Relaxed structures from a DFT study of interstitial Cr at the 30° Shockley partial in Si (Fd-3m)

They can include metastable forms and reference structures, such as a clean host or a free molecule. Learned potentials proposed many of the starting structures, and made any amorphous part.

The defect in the dipole's cell (CrSi576, charge +1, net moment 5 μB), relaxed in r2SCAN:
577
Lattice="20.5541 -18.8822 0.9265 19.5229 18.8822 -0.7957 0 0 15.3992" pbc="T T T"
Si 11.995 9.028 -0.318
Si 27.567 9.827 -0.266
Si 16.5 5.888 -0.151
Si 25.38 6.677 -0.181
Si 25.362 9.025 -0.186
Si 14.235 9.808 -0.202
Si 14.263 12.176 -0.18
Si 16.55 3.532 -0.086
Si 23.224 3.533 -0.076
Si 23.172 5.885 -0.127
Si 18.726 6.667 -0.124
Si 18.708 9.024 -0.138
Si 20.931 9.807 -0.135
Si 20.941 12.163 -0.105
Si 23.16 12.95 -0.132
Si 16.504 12.952 -0.115
Si 23.195 15.306 -0.065
Si 21.017 2.743 -0.049
Si 16.563 15.311 -0.041
Si 18.804 16.107 -0.016
Si 12.378 -0.41 0.139
Si 18.912 -0.397 0.081
Si 14.55 0.39 0.066
Si 21.117 0.389 0.059
Si 25.745 -2.737 0.239
Si 12.421 -2.777 0.264
Si 28.087 -6.663 0.399
Si 10.288 -6.034 0.434
Si 10.283 -3.725 0.435
Si 30.38 -3.474 0.372
Si 30.33 -5.86 0.499
Si 8.048 -6.724 0.554
Si 5.878 -2.773 0.671
Si 32.625 -2.713 0.826
Si 5.952 -0.392 0.849
Si 3.788 0.409 0.941
Si 39.554 -0.408 1.067
Si 37.364 0.398 1.119
Si 4.064 2.764 1.162
Si 6.333 3.529 1.243
Si 32.828 -0.372 1.277
Si 6.377 5.894 1.318
Si 33.119 3.61 1.431
Si 33.134 5.949 1.478
Si 8.626 6.646 1.518
Si 30.908 2.877 1.645
Si 28.702 6.723 1.605
Si 28.688 9.061 1.63
Si 10.877 9.838 1.58
Si 9.185 -0.624 1.716
Si 10.949 2.694 1.679
Si 13.137 5.879 1.68
Si 26.504 5.911 1.733
Si 15.359 9.029 1.736
Si 24.254 9.801 1.749
Si 13.173 3.516 1.761
Si 26.539 3.558 1.771
Si 19.842 5.882 1.81
Si 15.368 6.668 1.758
Si 22.059 6.665 1.799
Si 22.038 9.018 1.787
Si 17.591 9.809 1.783
Si 24.255 12.15 1.775
Si 17.609 12.168 1.813
Si 19.839 12.953 1.829
Si 28.836 -0.369 1.927
Si 24.48 0.395 1.93
Si 17.678 2.745 1.861
Si 24.346 2.75 1.851
Si 19.895 3.528 1.866
Si 19.889 15.31 1.901
Si 22.114 16.107 1.883
Si 15.594 -0.399 2.04
Si 22.27 -0.396 1.977
Si 11.245 0.368 2.036
Si 17.799 0.392 2.002
Si 17.966 -16.115 2.095
Si 20.192 -15.32 2.078
Si 20.239 -12.963 2.15
Si 20.157 -3.539 2.106
Si 15.722 -2.753 2.126
Si 22.369 -2.749 2.095
Si 15.823 -12.157 2.203
Si 22.47 -12.181 2.166
Si 15.82 -9.808 2.228
Si 22.484 -9.821 2.195
Si 18.036 -9.027 2.191
Si 24.718 -9.046 2.242
Si 18.01 -6.675 2.178
Si 24.703 -6.684 2.217
Si 13.569 -5.904 2.241
Si 20.227 -5.893 2.166
Si 13.524 -3.551 2.191
Si 26.88 -3.544 2.195
Si 29.177 -2.736 2.196
Si 11.388 -9.062 2.347
Si 26.939 -5.904 2.303
Si 9.169 -2.883 2.327
Si 30.898 0.615 2.261
Si 29.202 -9.854 2.401
Si 11.374 -6.724 2.37
Si 31.456 -6.66 2.466
Si 6.943 -5.955 2.499
Si 6.961 -3.617 2.546
Si 33.704 -5.907 2.663
Si 33.749 -3.543 2.741
Si 7.256 0.366 2.697
Si 36.017 -2.772 2.818
Si 2.717 -0.406 2.859
Si 0.527 0.399 2.912
Si 36.294 -0.418 3.038
Si 34.131 0.387 3.128
Si 7.477 2.706 3.151
Si 34.202 2.768 3.307
Si 32.033 6.723 3.423
Si 9.747 3.433 3.536
Si 29.81 3.732 3.54
Si 9.753 5.824 3.477
Si 29.791 6.04 3.542
Si 11.995 9.028 3.532
Si 11.988 6.647 3.577
Si 27.582 9.812 3.584
Si 14.317 2.736 3.727
Si 27.652 2.839 3.711
Si 16.495 5.884 3.699
Si 23.182 5.885 3.722
Si 18.721 6.666 3.727
Si 25.391 6.678 3.67
Si 18.707 9.023 3.71
Si 25.368 9.028 3.664
Si 14.233 9.812 3.65
Si 20.931 9.808 3.715
Si 14.257 12.181 3.676
Si 20.946 12.165 3.742
Si 16.498 12.954 3.741
Si 23.168 12.952 3.716
Si 27.698 0.488 3.829
Si 21.024 2.744 3.8
Si 16.542 3.526 3.766
Si 23.231 3.531 3.774
Si 16.551 15.313 3.818
Si 23.216 15.309 3.779
Si 18.79 16.107 3.84
Si 18.952 -0.395 3.918
Si 25.52 -0.394 3.911
Si 14.437 0.387 3.948
Si 21.156 0.392 3.897
Si 21.276 -16.115 3.996
Si 16.886 -15.313 4.044
Si 23.519 -15.322 4.021
Si 19.049 -2.748 4.025
Si 12.225 -0.428 4.046
Si 16.917 -12.957 4.11
Si 23.575 -12.963 4.095
Si 19.137 -12.175 4.084
Si 19.14 -9.819 4.113
Si 21.364 -9.042 4.117
Si 21.335 -6.688 4.102
Si 16.901 -5.891 4.104
Si 23.565 -5.926 4.131
Si 23.426 -3.578 4.059
Si 16.843 -3.539 4.051
Si 12.413 -2.774 4.122
Si 25.615 -2.786 4.095
Si 25.818 -12.19 4.16
Si 12.509 -9.829 4.243
Si 25.842 -9.822 4.182
Si 14.714 -9.026 4.163
Si 14.691 -6.678 4.155
Cr 27.936 -2.011 4.171
Si 28.084 -9.047 4.299
Si 28.094 -6.667 4.252
Si 10.244 -5.913 4.292
Si 10.224 -3.553 4.299
Si 30.36 -3.458 4.295
Si 8.046 -6.724 4.406
Si 30.329 -5.846 4.353
Si 5.918 -2.791 4.512
Si 6.132 -0.429 4.635
Si 32.639 -2.723 4.663
Si 3.925 0.392 4.744
Si 30.955 0.633 4.71
Si 32.997 -0.396 5.03
Si 39.494 -0.407 4.957
Si 37.301 0.398 5.022
Si 4.083 2.755 5.002
Si 6.346 3.519 5.076
Si 6.385 5.887 5.16
Si 33.141 3.62 5.254
Si 33.143 5.956 5.325
Si 30.939 2.88 5.377
Si 8.631 6.644 5.363
Si 10.876 9.838 5.429
Si 10.922 2.681 5.544
Si 13.127 5.868 5.533
Si 28.698 6.726 5.508
Si 28.688 9.063 5.505
Si 13.158 3.501 5.615
Si 26.499 5.91 5.595
Si 15.361 6.66 5.608
Si 22.061 6.665 5.646
Si 15.358 9.023 5.584
Si 22.038 9.017 5.635
Si 17.591 9.804 5.632
Si 24.253 9.799 5.599
Si 24.25 12.147 5.629
Si 29.039 -0.314 5.748
Si 17.683 2.746 5.708
Si 24.34 2.748 5.708
Si 19.898 3.529 5.714
Si 26.533 3.558 5.651
Si 19.845 5.883 5.657
Si 17.614 12.164 5.659
Si 19.843 12.952 5.675
Si 19.897 15.309 5.743
Si 22.124 16.108 5.723
Si 15.63 -0.4 5.845
Si 17.826 0.394 5.823
Si 24.442 0.392 5.837
Si 20.184 -15.318 5.935
Si 22.243 -0.399 5.853
Si 17.956 -16.115 5.955
Si 20.235 -12.961 6.003
Si 15.829 -12.152 6.049
Si 22.466 -12.175 6.02
Si 22.485 -9.816 6.047
Si 18.037 -9.026 6.044
Si 18.009 -6.674 6.033
Si 20.226 -5.893 6.023
Si 13.531 -3.555 6.04
Si 20.157 -3.54 5.968
Si 15.727 -2.753 5.969
Si 22.368 -2.751 5.987
Si 11.088 0.349 5.986
Si 15.822 -9.804 6.079
Si 24.72 -9.038 6.095
Si 24.712 -6.674 6.075
Si 13.575 -5.907 6.084
Si 26.954 -5.895 6.148
Si 26.912 -3.531 6.091
Si 11.388 -9.065 6.173
Si 11.378 -6.729 6.171
Si 29.217 -2.708 6.224
Si 29.203 -9.855 6.251
Si 31.452 -6.661 6.319
Si 9.143 -2.873 6.305
Si 6.936 -5.958 6.354
Si 6.943 -3.621 6.424
Si 33.696 -5.899 6.521
Si 33.738 -3.531 6.606
Si 35.999 -2.763 6.678
Si 2.779 -0.405 6.656
Si 0.586 0.399 6.721
Si 7.09 0.394 6.65
Si 36.157 -0.4 6.935
Si 9.141 -0.62 6.96
Si 33.952 0.425 7.047
Si 7.448 2.724 7.021
Si 34.162 2.787 7.167
Si 9.746 5.829 7.331
Si 32.032 6.72 7.272
Si 9.732 3.441 7.392
Si 29.854 3.551 7.383
Si 29.833 5.912 7.387
Si 11.985 6.647 7.428
Si 11.995 9.027 7.381
Si 27.567 9.827 7.435
Si 16.5 5.888 7.548
Si 25.381 6.675 7.525
Si 25.362 9.024 7.515
Si 14.235 9.808 7.497
Si 14.263 12.176 7.52
Si 14.33 2.736 7.573
Si 27.663 2.776 7.561
Si 16.55 3.532 7.613
Si 23.224 3.531 7.628
Si 23.172 5.884 7.573
Si 18.725 6.668 7.576
Si 18.708 9.024 7.561
Si 20.931 9.807 7.565
Si 20.941 12.163 7.594
Si 23.16 12.95 7.568
Si 16.505 12.952 7.584
Si 23.194 15.306 7.633
Si 25.631 -0.393 7.733
Si 27.839 0.429 7.656
Si 21.017 2.742 7.652
Si 16.564 15.311 7.658
Si 18.805 16.107 7.683
Si 21.29 -16.116 7.839
Si 12.378 -0.41 7.839
Si 18.912 -0.397 7.78
Si 14.55 0.39 7.766
Si 21.117 0.388 7.761
Si 16.865 -15.316 7.899
Si 23.53 -15.325 7.861
Si 23.581 -12.965 7.939
Si 19.132 -12.174 7.936
Si 16.833 -3.537 7.905
Si 23.527 -3.54 7.914
Si 19.039 -2.75 7.882
Si 16.91 -12.958 7.963
Si 25.823 -12.196 8.005
Si 19.144 -9.817 7.964
Si 25.844 -9.827 8.031
Si 14.707 -9.031 8.015
Si 21.369 -9.034 7.969
Si 14.68 -6.682 8.008
Si 21.351 -6.677 7.953
Si 16.89 -5.891 7.957
Si 23.578 -5.897 7.982
Si 12.42 -2.777 7.964
Si 25.751 -2.739 7.961
Si 12.494 -9.816 8.094
Si 28.083 -9.048 8.149
Si 28.089 -6.668 8.109
Si 10.288 -6.034 8.134
Si 10.283 -3.725 8.135
Si 30.329 -5.863 8.213
Si 30.367 -3.478 8.206
Si 8.048 -6.724 8.254
Si 5.878 -2.773 8.37
Si 32.626 -2.714 8.54
Si 5.952 -0.392 8.548
Si 3.787 0.409 8.64
Si 39.554 -0.408 8.767
Si 37.364 0.398 8.82
Si 4.064 2.764 8.862
Si 6.332 3.529 8.942
Si 32.826 -0.371 8.984
Si 6.377 5.893 9.018
Si 33.118 3.612 9.133
Si 33.135 5.95 9.179
Si 8.626 6.644 9.218
Si 28.701 6.721 9.308
Si 28.688 9.059 9.33
Si 10.879 9.83 9.281
Si 9.185 -0.624 9.415
Si 10.949 2.694 9.379
Si 30.91 2.878 9.352
Si 13.137 5.878 9.379
Si 26.506 5.902 9.437
Si 15.36 9.029 9.435
Si 24.253 9.801 9.449
Si 13.173 3.515 9.46
Si 26.546 3.549 9.49
Si 19.842 5.881 9.509
Si 15.368 6.667 9.457
Si 22.059 6.665 9.499
Si 22.038 9.018 9.486
Si 17.591 9.809 9.482
Si 24.254 12.15 9.474
Si 17.61 12.168 9.512
Si 19.839 12.953 9.528
Si 24.475 0.394 9.642
Si 17.678 2.745 9.561
Si 24.35 2.747 9.551
Si 19.895 3.527 9.566
Si 19.89 15.31 9.6
Si 22.115 16.107 9.582
Si 15.595 -0.399 9.74
Si 22.271 -0.4 9.676
Si 28.836 -0.375 9.652
Si 11.245 0.368 9.736
Si 17.8 0.392 9.702
Si 17.966 -16.115 9.795
Si 20.192 -15.319 9.778
Si 20.24 -12.962 9.85
Si 20.174 -3.536 9.811
Si 15.721 -2.753 9.828
Si 22.391 -2.752 9.817
Si 15.823 -12.155 9.904
Si 22.47 -12.18 9.867
Si 15.821 -9.807 9.928
Si 22.485 -9.82 9.896
Si 18.037 -9.026 9.891
Si 24.718 -9.043 9.943
Si 18.013 -6.673 9.878
Si 24.707 -6.681 9.923
Si 13.569 -5.904 9.942
Si 20.23 -5.89 9.869
Si 13.524 -3.551 9.891
Si 26.901 -3.532 9.922
Si 11.388 -9.063 10.048
Si 26.938 -5.894 10.002
Si 9.168 -2.883 10.026
Si 29.121 -2.702 10.012
Si 30.896 0.618 9.962
Si 29.202 -9.856 10.103
Si 11.374 -6.725 10.07
Si 31.46 -6.671 10.171
Si 6.942 -5.955 10.199
Si 6.96 -3.617 10.245
Si 33.707 -5.909 10.363
Si 33.76 -3.545 10.446
Si 7.256 0.365 10.396
Si 36.024 -2.773 10.519
Si 2.718 -0.406 10.559
Si 0.527 0.399 10.611
Si 36.294 -0.418 10.738
Si 34.131 0.386 10.831
Si 7.477 2.706 10.85
Si 34.202 2.767 11.008
Si 32.029 6.72 11.123
Si 9.747 3.432 11.236
Si 29.794 3.721 11.242
Si 9.753 5.823 11.177
Si 29.789 6.029 11.243
Si 11.998 9.022 11.233
Si 11.989 6.643 11.277
Si 14.234 9.81 11.35
Si 27.582 9.812 11.283
Si 14.317 2.737 11.427
Si 27.655 2.774 11.413
Si 16.495 5.884 11.399
Si 23.182 5.885 11.421
Si 18.721 6.666 11.426
Si 25.392 6.678 11.369
Si 18.707 9.023 11.41
Si 25.368 9.027 11.363
Si 20.931 9.807 11.414
Si 14.26 12.179 11.375
Si 20.947 12.165 11.442
Si 16.5 12.953 11.441
Si 23.168 12.952 11.415
Si 27.695 0.406 11.542
Si 21.025 2.743 11.499
Si 16.542 3.527 11.465
Si 23.232 3.531 11.473
Si 16.557 15.312 11.518
Si 23.216 15.31 11.479
Si 18.794 16.107 11.54
Si 18.954 -0.395 11.617
Si 25.525 -0.398 11.612
Si 14.438 0.387 11.647
Si 21.158 0.39 11.597
Si 21.277 -16.115 11.695
Si 16.886 -15.313 11.744
Si 23.519 -15.322 11.721
Si 19.053 -2.749 11.725
Si 12.225 -0.428 11.745
Si 16.918 -12.957 11.81
Si 23.575 -12.963 11.794
Si 19.138 -12.172 11.784
Si 19.144 -9.815 11.813
Si 21.368 -9.034 11.817
Si 21.347 -6.678 11.802
Si 16.901 -5.891 11.804
Si 23.573 -5.899 11.83
Si 16.845 -3.539 11.75
Si 23.521 -3.544 11.763
Si 12.412 -2.773 11.821
Si 25.74 -2.746 11.805
Si 25.818 -12.189 11.86
Si 12.509 -9.832 11.943
Si 25.843 -9.822 11.882
Si 14.713 -9.027 11.863
Si 14.691 -6.679 11.854
Si 28.083 -9.044 11.999
Si 28.093 -6.664 11.951
Si 10.244 -5.913 11.991
Si 30.332 -5.846 12.049
Si 10.223 -3.553 11.998
Si 30.354 -3.458 11.984
Si 8.045 -6.724 12.106
Si 5.918 -2.791 12.212
Si 6.132 -0.43 12.335
Si 32.636 -2.732 12.358
Si 3.925 0.391 12.444
Si 30.941 0.615 12.417
Si 32.99 -0.402 12.727
Si 39.495 -0.407 12.657
Si 37.303 0.398 12.722
Si 4.084 2.755 12.701
Si 6.346 3.518 12.776
Si 6.385 5.886 12.859
Si 33.136 3.616 12.953
Si 33.141 5.953 13.023
Si 30.937 2.868 13.071
Si 8.631 6.644 13.063
Si 10.878 9.833 13.127
Si 10.922 2.68 13.244
Si 13.128 5.868 13.234
Si 28.697 6.725 13.205
Si 28.688 9.061 13.204
Si 13.158 3.5 13.315
Si 26.539 3.552 13.334
Si 26.5 5.904 13.292
Si 15.362 6.66 13.308
Si 22.061 6.665 13.344
Si 15.358 9.022 13.285
Si 22.038 9.017 13.334
Si 17.591 9.804 13.332
Si 24.252 9.8 13.297
Si 24.25 12.148 13.328
Si 28.993 -0.352 13.39
Si 17.683 2.746 13.407
Si 24.343 2.749 13.407
Si 19.898 3.529 13.412
Si 19.845 5.883 13.356
Si 17.614 12.163 13.359
Si 19.843 12.951 13.375
Si 19.898 15.309 13.444
Si 22.125 16.108 13.423
Si 15.63 -0.4 13.545
Si 17.827 0.394 13.522
Si 24.438 0.396 13.527
Si 20.184 -15.318 13.635
Si 22.244 -0.401 13.554
Si 17.956 -16.115 13.654
Si 20.236 -12.961 13.702
Si 15.828 -12.153 13.748
Si 22.466 -12.175 13.719
Si 22.485 -9.816 13.746
Si 18.038 -9.025 13.742
Si 18.011 -6.673 13.732
Si 20.228 -5.892 13.72
Si 13.53 -3.555 13.738
Si 20.169 -3.538 13.662
Si 15.726 -2.753 13.666
Si 22.384 -2.753 13.665
Si 11.088 0.349 13.686
Si 15.822 -9.805 13.778
Si 24.719 -9.037 13.794
Si 24.713 -6.674 13.768
Si 13.575 -5.907 13.783
Si 26.947 -5.883 13.844
Si 26.916 -3.516 13.76
Si 29.149 -2.687 13.814
Si 29.202 -9.856 13.95
Si 11.388 -9.066 13.872
Si 11.378 -6.729 13.871
Si 31.454 -6.668 14.01
Si 9.142 -2.873 14.004
Si 6.936 -5.958 14.053
Si 6.942 -3.621 14.124
Si 33.697 -5.902 14.219
Si 33.745 -3.533 14.296
Si 7.09 0.394 14.35
Si 36.004 -2.764 14.375
Si 2.78 -0.405 14.356
Si 0.587 0.399 14.421
Si 36.158 -0.4 14.633
Si 9.141 -0.621 14.66
Si 33.952 0.424 14.739
Si 7.448 2.724 14.72
Si 34.162 2.785 14.863
Si 9.746 5.829 15.03
Si 32.032 6.719 14.97
Si 9.732 3.441 15.092
Si 29.853 3.549 15.074
Si 29.833 5.91 15.084
Si 11.984 6.648 15.129
Si 27.662 2.774 15.25
Si 27.842 0.428 15.322
Si 14.331 2.736 15.273
Si 25.633 -0.389 15.423
Si 21.291 -16.116 15.538
Si 16.865 -15.316 15.598
Si 23.531 -15.324 15.561
Si 23.581 -12.965 15.638
Si 19.132 -12.174 15.635
Si 21.35 -6.677 15.65
Si 16.832 -3.538 15.6
Si 23.524 -3.54 15.605
Si 19.038 -2.75 15.571
Si 16.909 -12.959 15.662
Si 25.824 -12.196 15.704
Si 19.144 -9.817 15.663
Si 25.844 -9.827 15.728
Si 14.707 -9.032 15.713
Si 21.368 -9.034 15.667
Si 14.68 -6.682 15.707
Si 16.89 -5.891 15.654
Si 23.577 -5.897 15.676
Si 12.493 -9.817 15.793
Si 28.083 -9.045 15.847
